Relaxed crystal structures

NaAsSe2 (Pc), relaxed in r2SCAN+rVV10:
{"group": "Pc", "cell": {"a": 11.676, "b": 5.906, "c": 11.849, "beta": 90.71}, "sites": [["Na", "2a", 0, 0.003, 0], ["Na", "2a", 0.2439, 0.4865, 0.4927], ["Na", "2a", 0.5002, 0.0234, 0.4734], ["Na", "2a", 0.7409, 0.0273, 0.237], ["As", "2a", 0.2296, 0.0413, 0.7749], ["As", "2a", 0.4779, 0.407, 0.7401], ["As", "2a", 0.7316, 0.4268, 0.9641], ["As", "2a", 0.9801, 0.4852, 0.789], ["Se", "2a", 0.0146, 0.0835, 0.7495], ["Se", "2a", 0.2508, 0.015, 0.9711], ["Se", "2a", 0.2654, 0.449, 0.7423], ["Se", "2a", 0.4889, 0.0144, 0.723], ["Se", "2a", 0.516, 0.4747, 0.9411], ["Se", "2a", 0.7493, 0.0345, 0.9868], ["Se", "2a", 0.768, 0.4734, 0.7605], ["Se", "2a", 0.9901, 0.4951, 0.4854]]}

NaAsS2 (Cc), relaxed in r2SCAN+rVV10:
{"group": "Cc", "cell": {"a": 12.504, "b": 5.711, "c": 5.598, "beta": 113.25}, "sites": [["Na", "4a", 0.237, 0.2619, 0.685], ["As", "4a", 0.0233, 0.2133, 0.0156], ["S", "4a", 0.9857, 0.1793, 0.3928], ["S", "4a", 0.2123, 0.2366, 0.1629]]}

NaPS2 (Cc), relaxed in r2SCAN+rVV10:
{"group": "Cc", "cell": {"a": 12.345, "b": 5.682, "c": 5.504, "beta": 112.51}, "sites": [["Na", "4a", 0.237, 0.2675, 0.685], ["P", "4a", 0.0285, 0.2039, 0.0283], ["S", "4a", 0.9864, 0.1594, 0.3774], ["S", "4a", 0.208, 0.2306, 0.1597]]}

NaSbO2 (Cc), relaxed in r2SCAN+rVV10:
{"group": "Cc", "cell": {"a": 11.01, "b": 5.197, "c": 4.751, "beta": 116.6}, "sites": [["Na", "4a", 0.207, 0.2491, 0.708], ["Sb", "4a", -0.034, 0.2426, -0.0284], ["O", "4a", 0.9493, 0.1343, 0.3626], ["O", "4a", 0.16, 0.2565, 0.1626]]}

KPS2 (Cc), relaxed in r2SCAN+rVV10:
{"group": "Cc", "cell": {"a": 7.306, "b": 10.034, "c": 6.205, "beta": 112.08}, "sites": [["K", "4a", 0, 0.1652, 0.25], ["P", "4a", -0.0743, 0.5337, 0.4436], ["S", "4a", 0.1466, 0.4847, 0.3012], ["S", "4a", 0.736, 0.3764, 0.3771]]}

KSbS2 (Cc), relaxed in r2SCAN+rVV10:
{"group": "Cc", "cell": {"a": 13.378, "b": 6.263, "c": 6.098, "beta": 111.33}, "sites": [["K", "4a", 0.237, 0.2513, 0.685], ["Sb", "4a", 0.0057, 0.2179, -0.0223], ["S", "4a", 0.9785, 0.1692, 0.5463], ["S", "4a", 0.1928, 0.2469, 0.1487]]}

RbSbS2 (Cc), relaxed in r2SCAN+rVV10:
{"group": "Cc", "cell": {"a": 13.457, "b": 6.467, "c": 6.28, "beta": 108.58}, "sites": [["Rb", "4a", 0.237, 0.2531, 0.685], ["Sb", "4a", -0.0018, 0.212, 0.9967], ["S", "4a", 0.9703, 0.1584, 0.5823], ["S", "4a", 0.1797, 0.2455, 0.1444]]}
